Relaxed structures from a DFT study of S substituting for Si at the metastable form of the coincidence interface of C54 TiSi2(001) with N-terminated TiN(111)

They can include metastable forms and reference structures, such as a clean host or a free molecule. Learned potentials proposed many of the starting structures, and made any amorphous part.

A periodic cell (N76SSi79Ti97), relaxed in r2SCAN with the first 59 atoms held:
253
Lattice="11.873 4.1324 0 2.3153 12.3972 0 0.2345 0.0124 21.0248" pbc="T T T"
Ti 6.356 7.856 17.347
Ti 3.435 8.077 17.347
Ti 5.11 10.427 17.323
Ti 6.681 12.847 17.29
Ti 1.513 0.639 17.364
Ti 5.979 2.877 17.383
Ti 3.102 3.053 17.412
Ti 10.534 5.026 17.408
Ti 7.616 5.262 17.356
Ti 4.733 5.464 17.391
Ti 12.098 7.407 17.391
Ti 9.21 7.651 17.359
Ti 10.799 10.035 17.421
Ti 7.928 10.238 17.39
Ti 2.23 10.663 17.45
Ti 9.538 12.677 17.424
Ti 11.206 15.053 17.409
Ti 1.791 5.681 17.458
Ti 12.423 12.433 17.457
N 4.486 2.087 18.432
N 7.726 6.929 18.438
N 1.609 2.26 18.488
N 6.113 4.529 18.548
N 10.602 6.675 18.456
N 1.984 7.333 18.47
N 6.452 9.472 18.51
N 5.291 12.108 18.544
N 3.703 9.65 18.623
N 10.833 11.763 18.592
N 7.948 11.984 18.611
N 9.711 14.342 18.601
N 14.264 16.41 18.648
N 9.004 4.4 18.669
N 12.093 9.033 18.698
N 9.258 9.31 18.657
N 12.606 14.183 18.709
N 4.814 7.095 19.03
N 3.217 4.712 19.062
Si 6.618 12.36 19.894
Si 4.128 8.533 19.989
Ti 9.077 11.016 20.009
Ti 4.155 11.219 19.973
Si 8.97 5.514 20.142
Si 1.839 1.852 20.22
Ti 4.311 2.91 20.194
Si 4.253 5.746 20.193
Ti 6.744 7.011 20.166
Ti 11.431 7.12 20.215
Si 9.136 8.355 20.225
Si 6.536 9.832 20.239
Si 9.004 14.188 20.235
Ti 11.276 15.274 20.156
Si 6.627 4.293 20.251
Si 11.645 4.557 20.297
Si 11.561 9.672 20.328
Si 11.361 12.067 20.288
Si 13.204 13.62 20.29
Si 1.997 4.238 20.426
Ti 1.834 7.019 20.368
Ti 2.791 9.045 1.209
Ti 7.582 9.046 1.248
Si 7.555 11.784 1.212
Ti 5.245 13.233 1.18
Ti 9.934 13.179 1.246
Ti 9.982 4.93 1.296
Ti 5.225 4.972 1.302
Si 5.195 7.688 1.312
Si 5.201 10.543 1.27
Si 2.764 11.758 1.29
Si 5.27 2.233 1.386
Si 0.55 2.254 1.431
Si 7.556 3.525 1.366
Si 2.883 3.565 1.409
Si 2.912 6.316 1.377
Si 7.678 6.349 1.373
Si 9.947 7.635 1.404
Si 9.972 10.413 1.35
Si 12.339 14.657 1.351
Ti 12.395 9.064 1.468
Si 12.278 11.741 1.511
Si 5.186 11.822 3.348
Ti 5.221 9.093 3.406
Si 2.879 10.451 3.446
Si 7.639 10.465 3.384
Ti 7.584 13.174 3.423
Ti 0.485 0.78 3.46
Si 2.901 2.166 3.464
Si 5.221 3.548 3.47
Si 9.951 3.546 3.507
Ti 2.871 4.949 3.505
Ti 7.622 4.926 3.501
Si 10.027 6.321 3.501
Si 5.285 6.359 3.463
Si 2.812 7.699 3.455
Si 7.598 7.669 3.465
Ti 10.006 9.053 3.509
Si 9.929 11.792 3.451
Ti 12.333 13.223 3.501
Si 9.994 14.575 3.46
Si 12.339 7.64 3.564
Si 12.398 10.462 3.568
Si 6.444 8.405 5.54
Ti 6.396 11.151 5.51
Si 4.095 12.468 5.455
Si 4.088 1.451 5.561
Ti 6.442 2.865 5.602
Si 4.095 4.236 5.606
Si 8.839 4.223 5.64
Si 6.367 5.562 5.631
Si 11.115 5.551 5.636
Ti 4.037 7.028 5.604
Si 1.704 8.398 5.641
Si 3.989 9.708 5.574
Si 8.74 9.751 5.553
Ti 11.132 11.119 5.636
Si 8.811 12.567 5.62
Ti 13.539 15.238 5.641
Ti 1.701 2.827 5.696
Si 1.648 5.573 5.651
Ti 8.792 6.972 5.656
Si 11.172 8.377 5.705
Si 11.094 13.833 5.66
Si 3.947 5.56 7.65
Si 6.409 9.773 7.602
Ti 4.1 11.191 7.63
S 1.74 1.481 7.695
Ti 3.982 2.838 7.722
Ti 6.355 7.017 7.688
Si 8.498 8.451 7.69
Ti 8.81 11.064 7.729
Si 11.21 4.146 7.816
Si 8.832 5.498 7.829
Ti 11.295 6.933 7.786
Ti 1.682 6.953 7.762
Si 4.11 8.38 7.827
Si 11.349 9.731 7.79
Si 6.598 12.427 7.8
Si 11.135 12.498 7.791
Si 13.365 13.822 7.848
Si 8.71 13.858 7.838
Ti 11.102 15.236 7.812
Si 1.673 4.327 7.924
Si 6.464 4.267 7.857
Si 7.981 6.887 9.547
Si 9.684 9.314 9.464
Si 3.217 9.806 9.503
Si 5.773 11.024 9.687
Ti 1.38 0.489 9.846
Si 5.639 8.113 9.811
Ti 4.992 5.469 9.906
Ti 10.392 5.064 10.027
Si 9.401 11.876 9.998
Ti 12.432 12.516 10.029
Ti 6.028 2.832 10.056
Si 3.206 3.119 10.102
Si 1.767 5.792 10.11
Si 12.063 7.431 10.162
Si 11.186 15.08 10.293
N 6.211 9.54 10.753
N 1.663 2.434 10.92
N 3.165 4.77 10.913
N 11.845 4.131 11.143
N 4.9 7.14 11.108
N 12.349 9.011 11.052
N 10.846 11.776 11.079
N 5.18 12.09 11.052
N 4.431 2.233 11.161
N 9 4.232 11.234
N 6.118 4.497 11.186
N 10.743 6.727 11.203
N 7.786 6.926 11.242
N 1.876 7.26 11.17
N 9.404 9.288 11.187
N 3.464 9.695 11.213
N 8.153 11.936 11.222
N 12.447 14.141 11.22
N 9.753 14.375 11.206
Ti 3.049 1.36 12.347
Ti 7.876 8.607 12.327
Ti 6.597 11.211 12.301
Ti 3.647 11.399 12.34
Ti 7.477 3.66 12.447
Ti 9.159 5.977 12.386
Ti 6.257 6.165 12.389
Ti 3.32 6.457 12.365
Ti 10.714 8.358 12.419
Ti 4.912 8.803 12.368
Ti 2.015 8.99 12.377
Ti 12.239 10.76 12.423
Ti 9.476 10.963 12.45
Ti 8.167 13.6 12.361
Ti 12.767 15.753 12.436
Ti 4.615 3.841 12.484
Ti 1.753 4.032 12.504
Ti 12.028 5.733 12.473
Ti 10.986 13.382 12.496
N 1.525 0.663 13.624
N 3.11 3.059 13.644
N 4.719 5.497 13.636
N 1.836 5.689 13.643
N 9.219 7.655 13.622
N 6.339 7.869 13.588
N 3.433 8.067 13.621
N 7.934 10.242 13.602
N 5.069 10.453 13.575
N 6.688 12.852 13.604
N 5.991 2.868 13.651
N 10.523 5.035 13.658
N 7.641 5.272 13.668
N 12.125 7.435 13.655
N 10.826 10.02 13.688
N 2.2 10.65 13.659
N 12.417 12.405 13.665
N 9.547 12.648 13.685
N 11.2 15.045 13.698
Ti 7.712 6.923 14.849
Ti 8.059 11.908 14.831
Ti 5.171 12.104 14.821
Ti 4.479 2.163 14.867
Ti 1.625 2.354 14.89
Ti 9.019 4.306 14.9
Ti 6.109 4.534 14.928
Ti 3.239 4.75 14.912
Ti 10.633 6.707 14.896
Ti 4.843 7.113 14.855
Ti 1.954 7.309 14.921
Ti 12.22 9.091 14.911
Ti 9.33 9.322 14.875
Ti 6.447 9.513 14.86
Ti 3.573 9.723 14.866
Ti 12.579 14.065 14.928
Ti 9.685 14.321 14.921
Ti 14.196 16.465 14.92
Ti 10.952 11.69 14.962
N 2.993 1.404 16.1
N 7.508 3.583 16.144
N 12.007 5.741 16.135
N 9.125 5.977 16.134
N 6.21 6.187 16.134
N 10.719 8.387 16.143
N 7.822 8.582 16.102
N 4.959 8.772 16.088
N 6.573 11.173 16.066
N 3.707 11.373 16.136
N 8.181 13.595 16.106
N 4.598 3.811 16.152
N 1.734 4.021 16.158
N 3.335 6.392 16.169
N 2.071 8.995 16.163
N 12.326 10.752 16.196
N 9.422 10.989 16.169
N 11.059 13.378 16.176
N 12.711 15.74 16.17

A periodic cell (N76SSi79Ti97), relaxed in r2SCAN with the first 59 atoms held:
253
Lattice="11.873 4.1324 0 2.3153 12.3972 0 0.2345 0.0124 21.0248" pbc="T T T"
Ti 6.356 7.856 17.347
Ti 3.435 8.077 17.347
Ti 5.11 10.427 17.323
Ti 6.681 12.847 17.29
Ti 1.513 0.639 17.364
Ti 5.979 2.877 17.383
Ti 3.102 3.053 17.412
Ti 10.534 5.026 17.408
Ti 7.616 5.262 17.356
Ti 4.733 5.464 17.391
Ti 12.098 7.407 17.391
Ti 9.21 7.651 17.359
Ti 10.799 10.035 17.421
Ti 7.928 10.238 17.39
Ti 2.23 10.663 17.45
Ti 9.538 12.677 17.424
Ti 11.206 15.053 17.409
Ti 1.791 5.681 17.458
Ti 12.423 12.433 17.457
N 4.486 2.087 18.432
N 7.726 6.929 18.438
N 1.609 2.26 18.488
N 6.113 4.529 18.548
N 10.602 6.675 18.456
N 1.984 7.333 18.47
N 6.452 9.472 18.51
N 5.291 12.108 18.544
N 3.703 9.65 18.623
N 10.833 11.763 18.592
N 7.948 11.984 18.611
N 9.711 14.342 18.601
N 14.264 16.41 18.648
N 9.004 4.4 18.669
N 12.093 9.033 18.698
N 9.258 9.31 18.657
N 12.606 14.183 18.709
N 4.814 7.095 19.03
N 3.217 4.712 19.062
Si 6.618 12.36 19.894
Si 4.128 8.533 19.989
Ti 9.077 11.016 20.009
Ti 4.155 11.219 19.973
Si 8.97 5.514 20.142
Si 1.839 1.852 20.22
Ti 4.311 2.91 20.194
Si 4.253 5.746 20.193
Ti 6.744 7.011 20.166
Ti 11.431 7.12 20.215
Si 9.136 8.355 20.225
Si 6.536 9.832 20.239
Si 9.004 14.188 20.235
Ti 11.276 15.274 20.156
Si 6.627 4.293 20.251
Si 11.645 4.557 20.297
Si 11.561 9.672 20.328
Si 11.361 12.067 20.288
Si 13.204 13.62 20.29
Si 1.997 4.238 20.426
Ti 1.834 7.019 20.368
Ti 2.792 9.049 1.207
Ti 7.585 9.051 1.25
Si 7.554 11.788 1.219
Ti 5.245 13.234 1.186
Ti 9.937 13.181 1.244
Ti 9.983 4.935 1.294
Ti 5.229 4.975 1.299
Si 5.197 7.693 1.307
Si 9.974 10.417 1.35
Si 5.21 10.558 1.277
Si 2.767 11.763 1.288
Si 5.269 2.233 1.384
Si 0.548 2.253 1.422
Si 7.562 3.545 1.355
Si 2.886 3.57 1.408
Si 2.917 6.318 1.374
Si 7.681 6.355 1.373
Si 9.948 7.635 1.405
Si 12.34 14.662 1.352
Ti 12.396 9.075 1.465
Si 12.281 11.742 1.513
Si 2.819 7.699 3.449
Ti 5.228 9.099 3.399
Si 2.882 10.46 3.439
Si 7.645 10.472 3.388
Si 5.161 11.832 3.379
Ti 7.588 13.179 3.428
Si 9.972 14.59 3.432
Ti 0.49 0.781 3.457
Si 2.909 2.161 3.454
Si 5.224 3.551 3.469
Si 9.957 3.556 3.511
Ti 7.631 4.935 3.501
Ti 2.864 4.954 3.508
Si 10.034 6.319 3.502
Si 5.295 6.363 3.453
Si 12.336 7.646 3.534
Si 7.608 7.676 3.47
Ti 9.999 9.059 3.503
Si 9.938 11.791 3.46
Ti 12.341 13.222 3.496
Si 12.391 10.471 3.585
Si 6.454 8.416 5.539
Ti 6.405 11.164 5.52
Si 4.065 12.54 5.542
Si 11.067 13.93 5.54
Si 4.07 1.477 5.584
Ti 1.718 2.889 5.615
Ti 6.447 2.874 5.604
Si 4.116 4.277 5.595
Si 6.383 5.575 5.626
Ti 4.058 7.035 5.59
Si 1.781 8.426 5.623
Si 4.007 9.728 5.55
Si 8.758 9.781 5.562
Si 8.812 12.583 5.602
Ti 13.533 15.249 5.645
Si 8.858 4.241 5.654
Si 1.661 5.587 5.67
Si 11.199 5.579 5.657
Ti 8.808 6.976 5.663
Si 11.18 8.367 5.658
Ti 11.153 11.166 5.704
Si 1.781 1.467 7.627
Si 6.425 9.772 7.605
Ti 4.104 11.119 7.649
Ti 4.049 2.905 7.726
Si 3.919 5.596 7.655
Ti 1.61 6.972 7.744
Ti 6.367 7.019 7.684
Si 8.531 8.46 7.687
Ti 8.837 11.127 7.725
Si 11.366 4.247 7.821
Si 8.83 5.471 7.842
Ti 11.193 6.978 7.8
Si 4.106 8.364 7.818
Si 11.386 9.579 7.777
S 11.194 12.421 7.836
Si 6.463 12.497 7.784
Si 8.584 13.895 7.839
Si 13.522 13.902 7.848
Ti 11.12 15.159 7.795
Si 1.684 4.181 7.929
Si 6.476 4.266 7.856
Si 7.997 6.899 9.541
Si 9.686 9.357 9.464
Si 3.281 9.749 9.546
Si 5.78 10.985 9.709
Si 5.624 8.098 9.809
Ti 4.979 5.446 9.907
Ti 3.73 12.85 9.874
Ti 10.402 5.051 10.032
Si 9.327 11.907 10.02
Ti 12.421 12.523 9.978
Ti 6.03 2.825 10.065
Si 3.188 3.105 10.082
Si 1.758 5.796 10.087
Si 12.086 7.422 10.148
Si 11.189 15.075 10.296
N 6.217 9.516 10.769
N 1.661 2.428 10.929
N 3.158 4.764 10.91
N 12.347 9.009 11.045
N 10.822 11.799 11.037
N 4.894 7.128 11.109
N 5.2 12.067 11.076
N 4.425 2.228 11.155
N 11.841 4.127 11.156
N 9.002 4.223 11.225
N 6.116 4.494 11.187
N 10.748 6.722 11.187
N 7.788 6.923 11.237
N 1.865 7.27 11.153
N 9.402 9.293 11.181
N 12.449 14.127 11.22
N 9.752 14.377 11.217
N 3.473 9.691 11.255
N 8.123 11.927 11.254
Ti 7.875 8.606 12.322
Ti 6.589 11.208 12.332
Ti 3.05 1.36 12.351
Ti 7.478 3.66 12.45
Ti 9.161 5.977 12.383
Ti 6.258 6.162 12.385
Ti 3.312 6.452 12.354
Ti 10.717 8.352 12.405
Ti 4.916 8.791 12.384
Ti 2.005 8.983 12.38
Ti 12.233 10.758 12.409
Ti 9.479 10.963 12.45
Ti 3.648 11.399 12.355
Ti 8.162 13.606 12.372
Ti 12.765 15.748 12.441
Ti 4.609 3.837 12.481
Ti 1.752 4.038 12.501
Ti 12.027 5.731 12.471
Ti 10.984 13.372 12.488
N 1.523 0.663 13.629
N 3.108 3.058 13.643
N 4.716 5.495 13.632
N 1.832 5.691 13.639
N 9.221 7.653 13.617
N 6.341 7.864 13.59
N 3.429 8.062 13.623
N 7.936 10.236 13.608
N 5.066 10.447 13.59
N 6.686 12.852 13.614
N 5.989 2.869 13.652
N 10.522 5.033 13.656
N 7.642 5.271 13.666
N 12.124 7.435 13.652
N 10.826 10.017 13.683
N 2.197 10.646 13.662
N 12.414 12.4 13.663
N 9.546 12.646 13.687
N 11.199 15.041 13.698
Ti 7.711 6.921 14.846
Ti 8.061 11.905 14.837
Ti 5.169 12.104 14.829
Ti 4.478 2.163 14.871
Ti 1.623 2.355 14.889
Ti 9.019 4.308 14.9
Ti 6.107 4.532 14.926
Ti 3.237 4.749 14.912
Ti 10.632 6.706 14.894
Ti 4.84 7.108 14.857
Ti 1.951 7.305 14.918
Ti 12.217 9.091 14.907
Ti 9.331 9.32 14.871
Ti 6.448 9.508 14.868
Ti 3.571 9.72 14.871
Ti 12.576 14.064 14.929
Ti 9.685 14.32 14.92
Ti 14.194 16.463 14.921
Ti 10.952 11.691 14.962
N 2.992 1.405 16.102
N 7.508 3.583 16.143
N 12.006 5.741 16.134
N 9.125 5.976 16.134
N 6.21 6.186 16.134
N 10.719 8.386 16.142
N 7.825 8.58 16.102
N 4.958 8.768 16.09
N 6.573 11.172 16.069
N 3.705 11.372 16.139
N 8.182 13.595 16.107
N 4.597 3.812 16.152
N 1.732 4.021 16.157
N 3.333 6.392 16.168
N 2.069 8.993 16.164
N 12.325 10.751 16.195
N 9.423 10.987 16.169
N 11.057 13.377 16.177
N 12.71 15.739 16.17

A periodic cell (N76SSi79Ti97), relaxed in r2SCAN with the first 59 atoms held:
253
Lattice="11.873 4.1324 0 2.3153 12.3972 0 0.2345 0.0124 21.0248" pbc="T T T"
Ti 6.356 7.856 17.347
Ti 3.435 8.077 17.347
Ti 5.11 10.427 17.323
Ti 6.681 12.847 17.29
Ti 1.513 0.639 17.364
Ti 5.979 2.877 17.383
Ti 3.102 3.053 17.412
Ti 10.534 5.026 17.408
Ti 7.616 5.262 17.356
Ti 4.733 5.464 17.391
Ti 12.098 7.407 17.391
Ti 9.21 7.651 17.359
Ti 10.799 10.035 17.421
Ti 7.928 10.238 17.39
Ti 2.23 10.663 17.45
Ti 9.538 12.677 17.424
Ti 11.206 15.053 17.409
Ti 1.791 5.681 17.458
Ti 12.423 12.433 17.457
N 4.486 2.087 18.432
N 7.726 6.929 18.438
N 1.609 2.26 18.488
N 6.113 4.529 18.548
N 10.602 6.675 18.456
N 1.984 7.333 18.47
N 6.452 9.472 18.51
N 5.291 12.108 18.544
N 3.703 9.65 18.623
N 10.833 11.763 18.592
N 7.948 11.984 18.611
N 9.711 14.342 18.601
N 14.264 16.41 18.648
N 9.004 4.4 18.669
N 12.093 9.033 18.698
N 9.258 9.31 18.657
N 12.606 14.183 18.709
N 4.814 7.095 19.03
N 3.217 4.712 19.062
Si 6.618 12.36 19.894
Si 4.128 8.533 19.989
Ti 9.077 11.016 20.009
Ti 4.155 11.219 19.973
Si 8.97 5.514 20.142
Si 1.839 1.852 20.22
Ti 4.311 2.91 20.194
Si 4.253 5.746 20.193
Ti 6.744 7.011 20.166
Ti 11.431 7.12 20.215
Si 9.136 8.355 20.225
Si 6.536 9.832 20.239
Si 9.004 14.188 20.235
Ti 11.276 15.274 20.156
Si 6.627 4.293 20.251
Si 11.645 4.557 20.297
Si 11.561 9.672 20.328
Si 11.361 12.067 20.288
Si 13.204 13.62 20.29
Si 1.997 4.238 20.426
Ti 1.834 7.019 20.368
Ti 2.798 9.063 1.211
Si 7.557 11.796 1.218
Ti 5.249 13.24 1.183
Ti 9.941 13.193 1.244
Ti 9.987 4.946 1.295
Ti 5.234 4.989 1.299
Si 5.201 7.708 1.312
Ti 7.588 9.066 1.256
Si 5.218 10.569 1.284
Si 2.772 11.771 1.294
Si 12.349 14.671 1.349
Si 5.272 2.242 1.381
Si 0.551 2.266 1.425
Si 7.564 3.54 1.362
Si 2.895 3.59 1.402
Si 2.921 6.334 1.377
Si 7.685 6.365 1.368
Si 9.953 7.649 1.409
Si 9.981 10.424 1.35
Ti 12.402 9.084 1.462
Si 12.285 11.759 1.513
Si 2.883 2.178 3.419
Ti 5.22 9.113 3.409
Si 2.885 10.475 3.45
Si 7.641 10.492 3.407
Si 5.162 11.838 3.393
Ti 7.595 13.19 3.422
Si 10.011 14.595 3.449
Ti 0.493 0.799 3.466
Si 5.229 3.566 3.46
Si 9.967 3.569 3.507
Ti 7.628 4.945 3.492
Ti 2.868 4.969 3.508
Si 10.04 6.332 3.505
Si 5.289 6.379 3.456
Si 2.815 7.721 3.458
Si 7.612 7.687 3.463
Si 12.329 7.665 3.543
Ti 10 9.076 3.516
Si 9.937 11.806 3.454
Ti 12.341 13.242 3.503
Si 12.404 10.48 3.57
Si 4.07 1.547 5.494
Si 6.458 8.409 5.519
Si 4.059 12.595 5.542
Ti 1.739 2.909 5.616
Ti 6.453 2.904 5.579
Si 4.127 4.293 5.599
Si 8.861 4.256 5.622
Si 6.388 5.592 5.623
Ti 4.048 7.048 5.6
Si 1.725 8.426 5.648
Si 4.003 9.759 5.576
Si 8.758 9.806 5.589
Ti 6.411 11.217 5.579
Ti 11.156 11.164 5.642
Si 8.879 12.62 5.6
Ti 13.541 15.268 5.649
Si 1.651 5.603 5.665
Si 11.207 5.614 5.68
Ti 8.815 7.01 5.655
Si 11.197 8.432 5.693
Si 11.108 13.869 5.659
Si 3.943 5.585 7.649
Si 6.414 9.677 7.612
Si 1.638 1.561 7.671
Ti 4.064 2.843 7.705
Ti 6.378 7.036 7.687
Si 8.554 8.465 7.687
Ti 4.19 11.193 7.653
Ti 8.661 11.169 7.746
S 6.492 12.544 7.685
Si 11.353 4.234 7.825
Si 8.831 5.506 7.815
Ti 1.691 6.98 7.772
Ti 11.15 7.046 7.826
Si 4.13 8.397 7.813
Si 11.382 9.773 7.798
Si 11.103 12.536 7.815
Si 13.371 13.84 7.848
Si 8.86 14.001 7.807
Ti 11.17 15.286 7.803
Si 1.662 4.229 7.926
Si 6.486 4.268 7.854
Si 8.004 6.889 9.544
Si 9.694 9.37 9.457
Si 3.208 9.772 9.501
Si 5.708 10.907 9.746
Si 5.646 8.054 9.825
Ti 1.389 0.466 9.902
Ti 4.972 5.432 9.9
Ti 10.375 5.045 10.022
Si 9.426 11.917 10.004
Ti 12.433 12.517 10.03
Ti 6.024 2.823 10.063
Si 3.183 3.086 10.064
Si 1.769 5.765 10.1
Si 12.072 7.428 10.156
Si 11.195 15.076 10.29
N 6.201 9.486 10.779
N 1.65 2.425 10.932
N 3.161 4.743 10.907
N 5.209 12.067 11.046
N 4.425 2.216 11.143
N 4.887 7.112 11.115
N 12.347 9.005 11.059
N 10.855 11.765 11.092
N 11.825 4.12 11.159
N 8.995 4.225 11.241
N 6.115 4.487 11.187
N 10.742 6.717 11.194
N 7.785 6.919 11.238
N 1.877 7.247 11.161
N 9.403 9.286 11.179
N 3.467 9.682 11.217
N 8.157 11.927 11.216
N 12.447 14.133 11.225
N 9.759 14.362 11.192
Ti 3.052 1.354 12.346
Ti 7.877 8.598 12.326
Ti 6.605 11.214 12.318
Ti 3.645 11.387 12.35
Ti 7.476 3.651 12.448
Ti 9.161 5.973 12.386
Ti 6.256 6.15 12.385
Ti 3.313 6.442 12.361
Ti 10.714 8.351 12.409
Ti 4.906 8.786 12.383
Ti 2.016 8.982 12.379
Ti 12.242 10.752 12.419
Ti 9.475 10.955 12.446
Ti 8.166 13.59 12.362
Ti 12.761 15.744 12.443
Ti 4.607 3.827 12.475
Ti 1.753 4.026 12.506
Ti 12.024 5.724 12.471
Ti 10.988 13.375 12.502
N 1.523 0.657 13.626
N 5.989 2.862 13.649
N 3.109 3.05 13.644
N 4.718 5.486 13.634
N 1.834 5.683 13.645
N 9.219 7.649 13.619
N 6.339 7.86 13.587
N 3.429 8.056 13.624
N 7.936 10.234 13.604
N 5.071 10.444 13.578
N 6.689 12.847 13.607
N 10.521 5.031 13.659
N 7.639 5.265 13.667
N 12.124 7.429 13.654
N 10.826 10.014 13.685
N 2.199 10.644 13.661
N 12.418 12.399 13.666
N 9.547 12.642 13.685
N 11.198 15.038 13.702
Ti 7.709 6.919 14.847
Ti 8.063 11.902 14.834
Ti 5.171 12.098 14.822
Ti 4.48 2.156 14.866
Ti 1.625 2.349 14.891
Ti 9.018 4.303 14.901
Ti 6.107 4.528 14.928
Ti 3.238 4.744 14.912
Ti 10.63 6.705 14.896
Ti 4.843 7.106 14.856
Ti 1.954 7.303 14.921
Ti 12.22 9.086 14.911
Ti 9.33 9.316 14.875
Ti 6.448 9.509 14.862
Ti 3.573 9.719 14.866
Ti 12.579 14.062 14.931
Ti 9.684 14.317 14.921
Ti 14.194 16.461 14.922
Ti 10.952 11.686 14.961
N 2.993 1.401 16.1
N 7.508 3.58 16.144
N 12.006 5.739 16.134
N 9.124 5.975 16.134
N 6.21 6.184 16.134
N 10.719 8.385 16.144
N 7.823 8.579 16.102
N 4.958 8.768 16.088
N 6.573 11.171 16.067
N 3.706 11.371 16.136
N 8.181 13.592 16.107
N 4.598 3.808 16.151
N 1.734 4.018 16.158
N 3.334 6.389 16.169
N 2.071 8.992 16.164
N 12.326 10.75 16.196
N 9.423 10.985 16.17
N 11.058 13.375 16.177
N 12.71 15.738 16.171
